Relaxed structures: La3Cd on amorphous SiO2

The learned potential PET-MAD made the oxide and the electrode by melting and quenching. DFT then relaxed the atoms toward forces of 0.1 eV/Å.

A periodic stack of oxide and electrode (Cd9La28O68Si34), relaxed in r2SCAN:
139
Lattice="10.5 0 0 0 10.5 0 0 0 26.2105" pbc="T T T"
O 3.901 1.645 0.152
Si 2.035 7.1 0.177
O 6.222 7.515 0.259
O 8.608 8.737 0.332
O 1.593 5.549 0.404
O 8.181 3.024 0.471
Si 4.821 8.339 0.469
Si 2.711 2.342 0.958
O 6.37 1.173 1.128
Si 7.591 7.752 1.1
O 1.621 8.076 1.391
O 8.412 6.369 1.47
Si 7.712 1.953 1.619
O 1.9 1.228 1.784
O 8.914 0.898 1.921
O 3.344 3.419 1.993
O 4.581 8.588 2.054
O 7.119 8.295 2.554
O 10.391 9.274 2.82
Si 1.399 8.63 2.906
O 7.327 2.698 3.029
Si 8.634 6.033 3.022
Si 9.613 0.159 3.205
Si 5.669 8.652 3.252
Si 1.821 0.946 3.375
O 2.284 9.88 3.5
Si 3.454 3.417 3.612
O 9.67 4.827 3.565
O 0.279 1.106 3.841
O 7.237 5.748 3.811
O 1.83 7.351 3.832
O 5.903 10.114 3.872
O 9.46 7.126 3.975
O 2.695 2.073 4.147
O 4.99 3.305 4.075
O 2.818 4.82 4.107
O 8.495 10.459 4.322
Si 6.479 2.805 4.411
O 5.159 7.687 4.415
Si 2.33 6.175 4.837
Si 9.981 5.837 4.856
Si 7.029 10.467 5.003
O 6.587 1.499 5.356
Si 7.257 5.437 5.418
O 7.065 3.835 5.544
O 0.895 5.79 5.609
O 3.399 6.636 5.948
O 8.812 5.661 6.011
Si 4.967 7.434 6.055
O 6.104 6.175 6.208
O 7.07 9.543 6.277
La 6.565 2.913 8.215
La 6.763 9.144 8.442
La 10.103 5.656 8.453
Cd 3.74 0.817 8.686
La 0.194 1.619 8.735
Cd 3.106 3.548 8.655
La 3.464 6.878 8.66
Cd 6.831 6.063 9.553
Cd 0.688 8.86 9.581
La 3.9 9.064 10.858
La 8.755 3.92 11.195
La 4.968 4.167 11.432
La 9.07 0.487 11.544
La 1.557 4.075 11.454
La 5.75 1.007 11.694
La 1.79 0.841 11.797
La 9.073 7.558 11.795
La 1.792 7.21 12.187
La 5.739 7.286 12.382
La 7.138 3.482 14.052
La 3.301 2.809 14.55
La 10.447 2.93 14.592
La 4.006 9.769 14.592
La 0.129 9.901 14.655
La 9.988 6.367 14.837
La 7.389 10.1 14.796
La 4.04 5.901 14.941
Cd 6.939 7.008 16.023
Cd 5.568 2.028 16.626
Cd 2.224 8.066 16.672
Cd 1.501 4.836 16.934
Cd 9.128 0.959 17.11
La 8.164 4.157 17.115
La 2.117 1.039 17.289
La 9.724 7.838 17.75
La 6.17 9.658 17.846
La 4.548 6.183 18.328
O 2.848 10.162 19.585
Si 3.934 8.843 19.905
O 7.514 0.184 20.201
O 9.628 8.868 20.305
O 2.753 2.128 20.405
O 4.351 4.299 20.359
O 5.475 6.569 20.427
O 5.231 9.929 20.428
O 5.406 2.029 20.782
Si 2.511 0.594 20.871
Si 6.135 0.631 21.044
Si 8.249 9.495 21.043
Si 4.048 2.874 21.066
O 0.983 0.256 21.253
Si 5.011 5.432 21.398
O 3.401 8.431 21.469
Si 0.024 9.523 21.579
O 7.227 8.412 21.655
O 3.467 0.378 22.179
O 9.174 10.159 22.231
O 6.159 4.658 22.331
O 3.751 5.72 22.43
O 6.785 0.757 22.549
O 0.646 8.374 22.518
O 3.671 3.141 22.629
Si 3.714 9.355 22.762
Si 6.594 8.213 23.157
O 5.234 9.121 23.295
Si 3.507 4.515 23.502
O 6.11 6.77 23.616
Si 6.18 5.185 23.895
Si 7.272 1.315 23.999
O 8.221 2.635 23.997
O 2.601 9.266 23.956
O 7.88 8.482 24.095
Si 1.097 8.658 24.064
O 2.051 4.612 24.187
O 4.772 4.645 24.551
O 10.38 9.521 24.719
O 5.88 1.552 24.787
O 7.451 4.87 24.849
O 8.121 0.336 24.97
O 1.22 7.376 25.009
Si 8.793 9.387 25.063
Si 8.519 3.687 25.222
O 10.054 4.264 25.23
Si 1.161 4.387 25.537
O 5.005 9.807 26.012
Si 5.299 0.902 26.147
O 3.617 7.412 26.116
O 1.649 2.991 26.16

A periodic stack of oxide and electrode (Cd9La28O68Si34), relaxed in r2SCAN:
139
Lattice="10.5 0 0 0 10.5 0 0 0 27.2495" pbc="T T T"
O 3.72 0.253 0.152
O 1.441 5.93 0.297
O 2.813 3.69 0.552
O 5.377 8.79 0.788
Si 6.796 8.054 0.937
O 8.025 9.107 1.03
O 10.217 7.682 1.319
Si 4.335 9.877 1.345
Si 0.697 6.438 1.667
O 10.226 10.336 1.772
O 1.853 1.479 1.881
Si 9.39 8.961 1.887
Si 2.674 2.9 1.976
O 3.107 9.076 2.023
O 10.339 5.169 2.224
O 6.749 7.126 2.265
O 5.171 0.293 2.377
Si 0.424 1.057 2.564
O 10.105 2.473 2.61
O 4.132 2.655 2.593
O 1.724 6.997 2.811
O 1.848 3.8 3.044
O 4.298 6.955 3.129
Si 0.228 3.889 3.152
Si 3.003 7.93 3.168
Si 4.814 1.455 3.447
O 8.918 8.717 3.417
Si 5.823 7.222 3.601
O 0.58 0.509 4.09
O 6.133 2.04 4.159
O 3.751 0.816 4.495
O 9.236 6.348 4.531
O 5.913 8.607 4.511
O 2.988 8.72 4.584
O 10.312 4.076 4.696
Si 9.249 7.922 4.783
O 7.744 4.03 4.865
O 6.329 6.318 4.86
Si 9.038 4.91 5.299
O 0.127 8.613 5.293
Si 6.553 3.053 5.391
Si 3.407 10.051 5.461
Si 0.488 10.201 5.485
Si 6.373 7.668 5.908
O 8.08 8.188 5.916
O 5.292 3.743 6.106
O 1.952 10.36 6.211
Cd 2.878 4.181 6.413
O 9.966 0.293 6.583
O 7.125 2.102 6.598
O 4.498 9.911 6.616
O 9.136 5.17 6.881
La 7.648 10.479 6.958
La 5.51 3.015 8.339
La 0.198 4.3 8.511
La 7.79 6.512 8.548
La 4.474 8.763 8.604
La 0.859 0.336 8.679
Cd 3.455 5.602 8.873
Cd 1.153 7.546 9.437
Cd 7.994 1 9.858
Si 7.958 3.914 10.099
La 2.655 2.49 11.377
La 5.893 5.801 11.417
La 9.645 5.845 11.591
La 6.138 9.238 11.645
La 9.606 9.295 11.553
La 5.883 2.424 11.869
La 2.522 5.715 11.858
La 2.495 9.483 11.884
La 9.971 2.288 11.962
La 4.032 0.875 14.443
La 0.165 7.663 14.41
La 7.797 0.389 14.463
La 4.097 7.506 14.515
La 7.886 4.13 14.604
La 7.508 7.577 14.552
La 4.458 4.189 14.732
La 1.252 4.134 14.853
Cd 0.709 0.507 15.172
Cd 6.462 2.181 16.848
Cd 5.378 9.484 16.76
Cd 9.458 6.29 17.109
La 1.869 8.416 17.159
La 10.038 3.002 17.268
La 5.958 5.835 17.296
La 8.734 9.731 17.264
La 3.169 1.525 17.415
Cd 2.654 5.211 17.466
O 0.124 3.048 19.811
O 2.498 2.03 20.565
O 4.932 0.852 20.921
Si 0.897 1.988 20.883
O 6.07 5.566 20.864
O 0.369 0.472 21.059
O 8.57 4.145 21.092
Si 10.186 4.06 21.111
O 0.107 8.222 21.121
Si 3.894 2.059 21.399
O 4.554 3.511 21.418
O 0.256 5.551 21.439
Si 7.533 5.291 21.614
O 8.407 6.649 21.709
Si 10.012 6.921 21.919
Si 0.234 9.63 21.969
O 0.453 2.996 22.112
Si 5.268 4.778 22.12
Si 4.851 0.21 22.446
O 4.144 9.264 22.6
O 9.333 9.648 22.823
O 3.752 1.396 22.897
O 6.723 4.62 22.902
O 1.527 9.525 22.945
O 4.171 5.409 23.109
O 6.231 0.301 23.275
O 10.149 7.315 23.52
Si 2.893 9.002 23.635
O 2.815 7.432 24.004
Si 9.203 8.556 24.059
O 7.771 7.843 24.316
O 10.434 1.55 24.407
Si 3.843 6.26 24.465
Si 6.369 0.374 24.908
O 5.254 6.941 24.898
O 3.225 9.809 24.987
O 7.847 0.945 25.292
O 9.633 9.513 25.32
Si 9.454 0.655 25.424
O 5.077 1.218 25.432
Si 6.527 7.819 25.367
O 6.151 9.388 25.499
O 3.146 5.329 25.614
O 2.367 1.652 25.664
Si 0.829 2.15 25.691
Si 3.598 0.629 25.852
O 0.967 3.757 25.959
O 10.266 1.34 26.707
Si 2.101 4.69 26.72
O 6.994 7.229 26.801

A periodic stack of oxide and electrode (Cd9La28O68Si34), relaxed in r2SCAN:
139
Lattice="10.5 0 0 0 10.5 0 0 0 27.1817" pbc="T T T"
Si 1.091 9.708 0.319
O 0.188 2.248 0.424
O 0.958 5.664 0.55
Si 10.357 6.858 0.621
O 0.627 8.255 0.781
O 3.385 4.641 1.001
Si 3.481 3.008 1.089
O 5.758 8.434 1.257
O 4.922 2.427 1.54
O 1.239 0.157 1.614
Si 0.86 1.721 1.824
O 9.349 6.772 1.864
O 2.252 2.522 2.045
O 6.559 0.253 2.302
Si 6.284 9.145 2.621
Si 5.712 1.608 2.698
O 10.277 1.848 3.021
O 7.644 8.369 3.143
Si 8.817 7.233 3.318
O 6.626 2.727 3.458
O 4.594 1.095 3.713
O 5.035 9.047 3.656
O 8.289 5.845 3.98
O 10.07 7.677 4.287
Si 4.308 10.221 4.544
Si 9.854 2.124 4.573
O 9.946 3.749 4.723
O 3.87 4.785 4.706
O 2.656 10.266 4.657
Si 6.974 2.797 5.045
O 8.308 1.772 5.078
Si 8.892 4.913 5.159
O 0.437 1.256 5.449
O 2.871 2.293 5.36
O 1.61 6.162 5.367
Si 3.973 3.421 5.645
Si 2.053 0.92 5.662
O 7.585 4.146 5.74
Si 0.252 7.055 5.652
O 5.493 2.795 5.81
Si 3.099 5.707 5.883
O 4.953 10.263 5.991
O 9.675 5.884 6.2
O 3.787 6.937 6.625
O 3.284 4.307 6.899
O 0.372 8.069 6.871
O 2.22 0.425 7.182
La 4.479 10.045 8.12
La 0.302 10.045 8.225
Si 3.39 7.046 8.422
La 0.162 6.288 8.847
Cd 5.888 6.524 9.147
La 6.996 3.428 9.181
La 3.075 4.132 9.396
Cd 7.588 0.42 9.633
Cd 7.999 8.17 9.599
Cd 10.259 2.883 10.294
Cd 2.3 8.427 10.442
La 5.226 9.539 11.432
La 10.137 9.716 11.514
La 5.117 2.121 11.581
La 8.107 5.676 11.78
La 0.859 5.643 11.891
La 4.646 5.944 12.009
La 1.967 1.692 12.575
La 8.207 1.912 12.642
La 7.491 8.241 13.77
La 2.818 8.557 13.895
La 2.79 4.448 14.695
La 5.091 0.616 14.769
La 10.097 4.131 14.813
La 6.252 4.245 14.819
La 10.312 7.407 14.946
La 10.385 0.355 15.034
La 5.154 7.104 15.908
La 8.158 1.794 16.795
La 2.298 1.98 16.82
Cd 7.477 9.21 16.856
Cd 8.015 6.035 16.993
Cd 2.673 9.391 17.022
Cd 2.275 6.5 17.275
La 0.096 4.384 18.132
La 10.309 8.871 18.246
La 5.126 0.463 18.544
La 5.157 4.238 18.462
Si 9.029 1.258 19.744
O 5.779 2.576 20.029
O 9.792 2.859 20.111
O 10.156 0.017 20.394
O 10.433 7.909 20.796
O 0.388 5.094 20.966
O 7.954 1.349 21.058
O 5.473 0.333 21.227
Si 6.402 1.753 21.252
Si 10.058 3.697 21.455
Si 10.309 9.405 21.567
Si 0.474 6.596 21.663
O 1.97 7.011 22.152
O 8.808 4.291 22.333
O 3.79 8.994 22.284
O 8.954 9.402 22.402
O 0.368 2.717 22.461
O 1.152 9.468 22.497
Si 5.038 9.981 22.564
O 6.219 2.383 22.748
Si 2.378 8.434 22.864
O 9.988 6.528 22.955
O 6.354 9.144 23.016
Si 9.278 5.214 23.604
Si 7.868 9.364 23.57
O 4.598 0.584 23.681
Si 5.346 1.995 24.056
Si 0.449 2.89 24.073
O 7.927 0.253 24.381
O 4.378 3.231 24.418
O 10.442 4.401 24.391
O 1.951 2.563 24.475
O 2.539 8.199 24.459
O 8.088 5.616 24.605
O 8.27 8.184 24.56
O 10.048 1.911 24.956
O 6.139 1.739 25.443
Si 3.074 3.268 25.365
Si 8.168 6.94 25.554
O 2.577 4.761 25.722
Si 7.287 0.678 25.811
Si 3.179 8.323 25.946
O 4.761 8.578 25.878
O 9.507 6.834 26.434
Si 9.919 1.382 26.47
O 6.867 7.138 26.478
O 10.48 10.362 26.517
O 6.856 9.837 26.573
O 2.488 9.569 26.704
O 8.342 1.408 26.782
O 3.271 2.454 26.751
O 3.015 7.003 26.858
Si 6.04 8.485 26.857
Si 2.474 5.523 27.156

A periodic stack of oxide and electrode (Cd9La28O68Si34), relaxed in r2SCAN:
139
Lattice="10.5 0 0 0 10.5 0 0 0 26.3323" pbc="T T T"
Si 7.395 4.278 0.386
O 6.152 5.298 0.467
O 0.133 2.963 0.648
O 3.688 9.176 0.577
Si 4.675 5.711 0.972
O 2.684 2.636 1.086
O 7.028 2.884 1.147
O 8.72 4.847 1.108
O 8.864 9.844 1.095
O 0.765 5.385 1.341
Si 10.145 4.232 1.52
O 4.691 7.101 1.816
O 2.111 7.546 1.883
Si 3.55 8.252 1.926
O 4.156 4.579 1.988
O 10.007 7.616 2.017
Si 3.622 3.098 2.302
Si 0.822 6.711 2.261
O 4.879 2.066 2.412
Si 9.488 9.098 2.368
Si 6.424 2.504 2.589
O 10.051 3.926 3.127
O 0.169 9.896 3.114
O 7.304 1.35 3.347
O 3.579 9.046 3.324
O 8.287 9.048 3.444
O 6.457 3.792 3.604
O 2.869 3.187 3.717
O 0.825 6.15 3.805
O 7.536 6.498 3.75
Si 7.329 8.057 4.209
O 5.892 8.674 4.22
O 1.093 1.426 4.291
Si 0.086 4.825 4.37
Si 0.285 0.077 4.585
Si 4.428 9.152 4.709
Si 7.876 1.259 4.869
Si 1.977 2.608 4.938
O 4.402 0.257 5.064
O 9.266 0.523 5.082
Si 6.593 3.637 5.211
O 0.944 3.858 5.344
Si 7.963 6.077 5.289
O 7.997 2.8 5.445
O 9.37 5.306 5.363
O 5.389 2.721 5.767
O 7.85 7.662 5.783
O 0.763 9.665 5.798
O 6.83 0.519 5.873
O 6.772 5.115 5.872
O 4.01 8.374 6.044
Si 5.299 1.11 6.131
O 2.705 2.129 6.25
La 2.572 10.125 7.365
La 9.271 9.572 7.549
O 4.75 0.902 7.606
La 9.727 3.509 7.693
La 5.152 7.006 7.832
La 3.29 3.2 8.303
Si 0.584 1.214 8.998
Cd 6.842 3.971 9.16
Cd 9.116 6.47 9.158
La 1.73 6.223 9.75
La 5.666 0.902 9.863
Cd 3.928 8.593 10.321
La 0.539 9.209 10.605
La 8.59 1.461 10.948
La 0.774 3.57 11.129
La 4.462 4.473 11.184
La 7.172 8.098 11.175
La 2.521 0.924 11.61
La 8.32 4.764 11.994
La 0.199 7.115 12.887
Cd 5.575 10.26 13.074
La 4.053 7.178 13.406
La 9.444 10.451 13.502
La 5.876 2.896 13.894
La 7.455 7.559 14.42
La 1.909 3.923 14.506
La 9.462 2.643 14.985
La 2.74 0.185 15.057
Cd 9.709 5.69 15.803
Cd 1.837 7.007 15.83
La 6.118 0.544 16.444
Si 3.992 2.744 16.431
Cd 4.662 7.864 16.536
La 9.972 9.035 16.737
La 6.506 4.841 16.895
La 1.537 1.724 17.835
Cd 7.096 8.289 17.907
Cd 2.484 8.973 17.92
La 3.22 5.181 18.332
La 9.872 6.162 18.906
O 7.672 5.496 19.005
O 5.244 4.727 19.292
O 1.43 2.545 19.939
O 1.42 5.218 19.947
Si 6.604 4.947 20.09
O 7.205 3.505 20.637
O 9.782 4.034 20.626
Si 0.957 3.854 20.695
O 9.083 1.525 21.106
O 0.013 9.633 21.076
Si 8.619 3.082 21.273
O 6.448 6.018 21.336
O 8.604 7.528 21.376
Si 9.893 0.422 21.952
Si 9.668 8.572 22.029
O 1.298 3.753 22.291
Si 7.379 6.892 22.308
O 8.931 9.848 22.789
O 8.527 3.331 22.86
O 0.439 1.061 23.031
O 0.037 7.658 23.053
O 6.697 8.146 23.09
O 8.012 5.92 23.426
Si 1.266 4.428 23.74
O 2.347 5.638 23.657
Si 8.659 4.528 23.921
O 10.236 4.804 24.165
Si 6.338 8.971 24.438
O 4.95 9.886 24.418
Si 0.638 0.474 24.544
O 3.351 7.883 24.527
O 1.165 9.459 24.499
Si 0.348 8.067 24.602
O 1.837 3.645 25.038
Si 2.661 6.511 24.971
O 7.414 9.918 25.14
O 7.824 4.009 25.197
O 9.708 0.542 25.29
O 9.466 8.351 25.383
O 1.656 1.218 25.527
O 1.173 6.982 25.459
Si 4.294 8.793 25.452
O 5.724 7.959 25.592
Si 8.85 9.792 25.816
O 3.59 5.812 26.093
Si 1.573 2.642 26.266

A periodic stack of oxide and electrode (Cd9La28O68Si34), relaxed in r2SCAN:
139
Lattice="10.5 0 0 0 10.5 0 0 0 27.044" pbc="T T T"
Si 1.062 0.664 0.219
O 6.215 4.553 0.572
Si 1.058 6.291 0.625
O 8.104 9.932 0.67
O 1.668 2.031 0.915
Si 0.77 3.403 0.947
O 4.903 8.653 0.979
O 1.245 9.928 1.247
O 1.438 4.838 1.261
Si 6.029 5.524 1.822
O 4.557 6.21 1.796
O 0.734 7.384 1.786
O 7.332 6.577 1.882
O 10.135 3.235 2.109
O 6.973 1.19 2.22
Si 4.392 7.784 2.241
Si 8.08 10.449 2.17
Si 1.4 8.749 2.355
O 2.929 8.322 2.648
O 9.516 0.505 2.702
O 7.627 9.315 3.23
O 6.475 4.886 3.287
Si 5.958 1.233 3.447
Si 7.732 5.969 3.379
O 9.172 5.277 3.485
O 5.338 7.85 3.527
Si 9.833 3.817 3.586
O 0.691 9.321 3.722
O 5.001 2.493 3.794
O 5.243 10.384 3.89
Si 10.462 0.25 4.019
Si 6.678 8.411 4.208
O 1.103 1.373 4.343
O 8.799 2.825 4.36
O 0.662 3.918 4.501
O 7.602 7.096 4.517
O 6.906 1.149 4.89
O 9.42 0.42 5.295
Si 4.405 2.413 5.328
Si 1.359 2.689 5.308
Si 8.392 1.679 5.406
O 2.953 3.098 5.423
Si 5.664 0.037 5.686
O 6.306 9.043 5.668
O 4.205 0.859 5.815
O 5.394 2.994 6.492
O 0.894 2.537 6.835
O 8.054 2.247 6.877
O 6.176 0.515 7.231
Si 6.417 2.191 7.71
La 3.189 2.792 8.303
La 9.833 2.628 8.649
Cd 7.954 5.312 8.824
Cd 2.183 10.004 9.097
La 0.529 6.935 9.306
La 5.586 10.316 9.615
Cd 9.864 10.023 9.773
La 4.804 6.064 9.886
Cd 7.741 7.904 9.953
La 5.927 3.191 10.533
La 1.898 4.557 11.588
La 2.194 1.023 11.866
La 8.766 5.082 11.984
La 2.401 8.015 11.984
La 8.929 1.541 12.215
La 9.613 8.183 12.457
La 5.707 7.643 12.63
Cd 5.854 0.599 12.842
La 4.35 3.391 13.758
La 0.624 3.639 14.818
La 0.56 10.038 14.843
La 4.099 9.652 15.034
La 7.594 9.532 15.164
La 7.738 2.776 15.334
La 7.266 6.085 15.3
La 3.235 6.474 15.32
La 0.008 6.819 15.59
Cd 2.416 1.552 16.686
Cd 4.302 3.782 16.844
La 5.632 0.816 17.299
Si 9.289 4.77 17.457
Cd 5.466 7.804 17.471
Cd 9.473 10.49 17.555
La 2.141 9.013 18.291
La 1.772 5 18.553
La 6.571 4.685 18.75
La 8.552 7.747 19.215
La 9.586 2.308 19.793
O 2.034 7.084 19.788
O 1.453 3.222 19.911
O 7.256 6.207 20.5
O 7.915 3.729 20.58
O 2.381 1.221 21.413
Si 7.998 5.099 21.444
Si 2.359 7.348 21.353
O 2.724 8.975 21.395
Si 1.586 2.689 21.455
O 9.499 5.707 21.672
Si 9.635 9.976 21.689
O 0.059 2.417 21.834
O 3.475 6.237 21.855
O 9.255 8.295 21.945
Si 2.143 10.319 22.202
O 1.093 7.078 22.32
O 2.348 3.828 22.358
O 0.584 10.04 22.519
Si 10.007 6.973 22.569
O 8.544 0.29 22.66
O 4.824 4.11 22.921
O 7.323 4.813 22.885
Si 3.414 4.935 22.879
O 6.871 2.219 23.432
Si 6.289 3.756 23.553
O 2.971 10.475 23.578
Si 8.118 1.237 23.887
O 9.719 6.619 24.114
O 2.993 5.589 24.329
O 9.317 2.179 24.488
O 2.376 8.238 24.754
Si 2.801 9.801 25.023
O 6.158 4.07 25.121
O 7.789 0.264 25.171
Si 3.038 6.857 25.339
Si 9.207 6.771 25.644
O 4.572 7.185 25.734
O 9.065 8.384 25.842
O 4.218 9.807 25.799
O 1.775 0.193 25.894
O 7.928 5.803 25.917
O 6.586 8.658 26.005
Si 9.507 2.448 26.067
Si 7.934 9.496 26.167
Si 7.169 4.418 26.318
Si 5.063 8.573 26.415
O 0.168 3.503 26.477
O 8.136 3.138 26.607
O 10.278 6.237 26.716
O 10.026 1.078 26.834
O 2.332 6.664 26.772

A periodic stack of oxide and electrode (Cd9La28O68Si34), relaxed in r2SCAN:
139
Lattice="10.5 0 0 0 10.5 0 0 0 24.8562" pbc="T T T"
Si 6.351 5.224 0.442
Si 3.549 6.237 0.468
O 4.927 9.893 0.5
Si 3.633 0.417 0.573
O 8.877 2.937 0.717
O 7.518 10.299 0.705
O 2.713 4.903 0.896
O 5.059 6.007 0.946
O 2.323 10.058 0.982
O 0.313 5.743 1.145
Si 10.443 7.319 1.069
O 3.038 7.567 1.178
O 0.804 3.072 1.442
O 8.87 7.35 1.438
O 3.692 1.614 1.656
Si 1.323 4.602 1.676
O 7.399 5.052 1.674
Si 9.858 2.411 1.925
Si 2.302 8.766 1.93
O 9.567 0.783 1.976
O 0.778 8.234 2.139
Si 8.002 0.321 2.176
Si 8.064 6.319 2.412
O 7.279 1.649 2.777
O 5.3 3.332 2.949
O 6.836 7.17 3.025
Si 4.081 2.242 3.07
O 1.438 4.812 3.296
O 3.145 9.243 3.273
O 7.6 9.69 3.255
O 9.648 2.93 3.427
O 9.069 5.896 3.615
O 3.29 6.777 3.711
Si 6.272 2.317 3.849
O 2.872 2.805 3.962
Si 7.044 8.406 4.039
O 4.964 1.242 4.06
Si 3.899 8.216 4.286
Si 1.897 3.922 4.589
O 5.467 8.544 4.613
Si 2.156 6.649 4.916
O 0.577 7.066 4.91
Si 9.434 6.704 4.979
O 8.308 7.978 5.026
Si 9.662 2.619 5.101
O 6.617 2.839 5.307
O 0.756 3.219 5.452
O 2.445 5.168 5.556
O 2.986 7.933 5.699
O 9.118 5.984 6.352
Cd 9.524 0.46 6.706
La 4.777 1.783 6.824
La 7.918 4.061 7.047
La 1.444 8.854 7.713
La 8.488 8.036 7.843
La 5.019 8.677 7.919
La 1.302 2.44 7.981
La 3.574 5.232 8.082
Cd 7.286 0.787 8.44
Cd 0.436 5.616 9.041
Cd 3.236 0.492 9.82
La 6.079 5.83 10.068
La 9.778 0.395 10.421
La 2.224 7.961 10.521
La 5.504 2.857 10.604
La 9.123 3.719 10.924
La 6.109 9.556 10.896
La 9.207 7.417 11.196
La 2.285 3.579 11.317
La 4.324 6.191 13.159
La 3.973 9.988 13.346
La 0.252 1.576 13.459
La 7.463 5.751 13.539
La 7.172 1.957 13.633
La 0.739 5.539 13.744
La 0.746 8.888 13.895
La 7.424 9.079 14.095
La 3.793 3.502 15.128
Cd 2.169 0.516 15.938
Cd 3.508 7.779 15.856
Cd 8.572 3.875 15.997
Cd 9.333 7.372 16.014
Cd 0.798 3.056 16.3
La 8.95 0.28 16.708
La 6.346 6.555 16.91
La 5.147 10.236 17.275
La 1.329 6.047 17.395
O 7.01 0.766 18.257
O 9.112 1.794 19.16
Si 6.641 8.435 19.406
Si 7.512 1.555 19.546
O 1.412 1.845 19.458
O 6.391 6.765 19.638
O 4.154 2.442 19.739
O 6.73 2.964 19.784
O 1.136 5.732 20.021
Si 10.408 2.002 20.095
Si 2.724 2.081 20.413
O 5.556 9.414 20.404
Si 5.338 3.23 20.561
O 5.034 4.815 20.593
O 7.794 8.727 20.674
O 10.283 3.495 20.767
O 7.345 0.798 20.983
Si 6.039 6.013 21.022
Si 1.058 4.413 21.106
O 10.304 0.861 21.211
O 2.931 7.153 21.249
O 2.987 0.785 21.332
O 2.331 3.433 21.256
Si 1.393 6.741 21.355
Si 6.812 9.815 21.413
O 7.326 5.328 21.745
O 0.535 8.03 21.753
O 5.339 2.73 22.109
O 5.379 7.081 22.055
O 1.064 5.464 22.354
Si 3.894 7.527 22.499
Si 2.859 0.023 22.744
Si 10.385 0.514 22.769
O 8.901 7.13 22.752
O 3.646 9.103 22.8
Si 10.01 8.234 23.021
O 6.538 9.771 23.043
O 7.747 2.576 23.134
Si 8.177 5.754 23.062
O 9.4 9.747 23.051
O 1.303 10.331 23.082
Si 6.18 2.7 23.482
O 9.215 4.577 23.522
O 10.186 1.909 23.577
O 3.474 6.573 23.739
O 3.382 0.983 23.934
Si 9.052 3.016 23.968
O 7.143 6.132 24.233
O 5.87 1.431 24.383
O 0.222 7.901 24.443
O 5.877 3.922 24.485
Si 6.267 10.385 24.537

A periodic stack of oxide and electrode (Cd9La28O68Si34), relaxed in r2SCAN:
139
Lattice="10.5 0 0 0 10.5 0 0 0 27.0613" pbc="T T T"
Si 7.178 9.476 0.02
O 6.672 7.951 0.273
O 5.34 5.628 0.544
O 1.925 7.79 0.527
Si 3.239 8.697 0.806
Si 5.061 4.091 0.958
O 6.516 3.408 1.132
O 9.154 4.221 1.101
Si 5.77 7.024 1.247
Si 0.068 5 1.285
O 7.732 10.074 1.409
O 4.392 7.825 1.532
O 1.38 4.087 1.56
O 2.993 9.986 1.731
Si 7.942 3.499 1.905
O 8.454 2.006 2.147
O 4.045 3.996 2.224
O 2.365 1.893 2.474
Si 2.52 3.497 2.544
O 10.381 6.012 2.527
Si 8.278 0.486 2.622
O 6.639 6.674 2.572
Si 2.761 0.423 3.014
O 9.725 10.429 3.037
O 7.629 4.296 3.284
Si 7.225 5.778 3.801
O 7.318 0.485 3.923
O 1.649 10.218 3.936
O 4.05 0.603 3.979
O 2.265 4.026 4.041
Si 10.16 6.594 4.011
O 0.032 8.145 3.994
Si 0.141 9.722 4.153
O 8.589 6.42 4.417
O 4.878 8.044 4.649
O 6.035 5.649 4.912
O 0.709 5.904 5.038
O 0.297 2.155 5.162
Si 2.034 5.022 5.284
Si 7.04 0.627 5.512
O 3.396 5.879 5.522
Si 4.84 6.601 5.457
Si 4.175 0.877 5.58
O 10.181 10.128 5.66
O 5.679 1.496 5.762
O 6.724 9.603 6.04
O 2.921 1.761 6.078
Si 5.289 8.834 6.058
Si 9.949 1.142 6.18
O 8.334 1.322 6.259
Si 1.477 2.45 6.299
O 4.16 9.955 6.392
O 1.733 4.026 6.545
O 5.219 7.396 6.887
O 0.507 1.626 7.421
La 0.915 1.737 10.11
La 3.937 5.469 10.058
La 7.85 7.487 10.224
La 4.42 9.438 10.23
La 7.751 0.605 10.277
La 7.834 3.788 10.334
Cd 4.696 2.184 10.364
Cd 0.602 8.894 10.533
Cd 0.484 5.849 10.556
La 2.832 3.629 12.616
La 6.029 7.216 12.776
La 2.535 7.418 12.764
La 6.089 0.268 12.92
La 9.88 3.919 12.879
La 6.178 3.953 12.856
La 9.749 0.186 12.965
La 2.736 0.185 13.167
La 9.41 7.126 13.418
La 3.191 5.346 15.035
La 8.44 2.584 15.446
La 1.182 2.152 15.64
Cd 6.894 5.723 15.598
La 5.008 2.173 15.792
La 7.595 9.807 15.857
La 4.572 8.523 16.078
La 0.847 8.865 16.119
La 9.862 5.025 17.202
Cd 3.023 0.477 17.749
La 8.071 7.733 17.971
Cd 2.774 3.481 18.132
Cd 2.604 6.293 18.12
Cd 7.14 1.783 18.341
La 5.834 4.966 18.49
La 10.269 0.627 18.905
Si 0.478 7.864 18.864
Cd 5.745 9.832 18.871
O 8.036 5.629 19.381
O 9.739 7.481 20.102
La 2.981 8.728 20.28
La 4.596 1.853 20.519
Si 9.074 6.081 20.527
O 10.254 4.942 20.654
O 0.722 2.434 20.965
O 10.09 10.229 21.048
O 2.601 0.443 21.185
Si 10.415 3.691 21.636
Si 1.643 1.453 21.949
O 8.948 3.183 22.018
O 8.371 6.255 21.982
O 6.415 2.753 22.335
O 2.726 2.574 22.57
Si 9.838 10.454 22.587
Si 7.952 2.25 22.84
O 8.409 0.737 22.872
O 6.306 7.695 22.869
O 3.495 7.824 22.909
O 0.673 4.099 23.03
O 0.638 0.874 23.098
Si 7.451 6.581 23.235
O 3.034 5.21 23.261
Si 2.199 3.833 23.479
O 9.712 9.185 23.594
O 6.65 5.236 23.663
Si 4.979 8.093 23.675
Si 6.343 3.674 23.758
Si 3.163 6.608 24.047
O 7.651 2.877 24.345
O 5.086 9.588 24.257
O 4.93 3.392 24.417
O 8.326 7.149 24.479
O 4.599 6.923 24.785
Si 9.159 8.477 24.929
O 2.416 3.341 25.014
O 1.957 6.744 25.087
O 3.917 1.156 25.41
Si 3.868 2.761 25.455
Si 4.658 10.257 25.68
O 10.415 8.121 25.874
O 8.226 9.435 25.854
Si 1.053 7.122 26.389
O 3.65 9.229 26.395
O 5.956 10.445 26.618
O 4.242 3.286 26.904
O 0.355 5.795 26.973
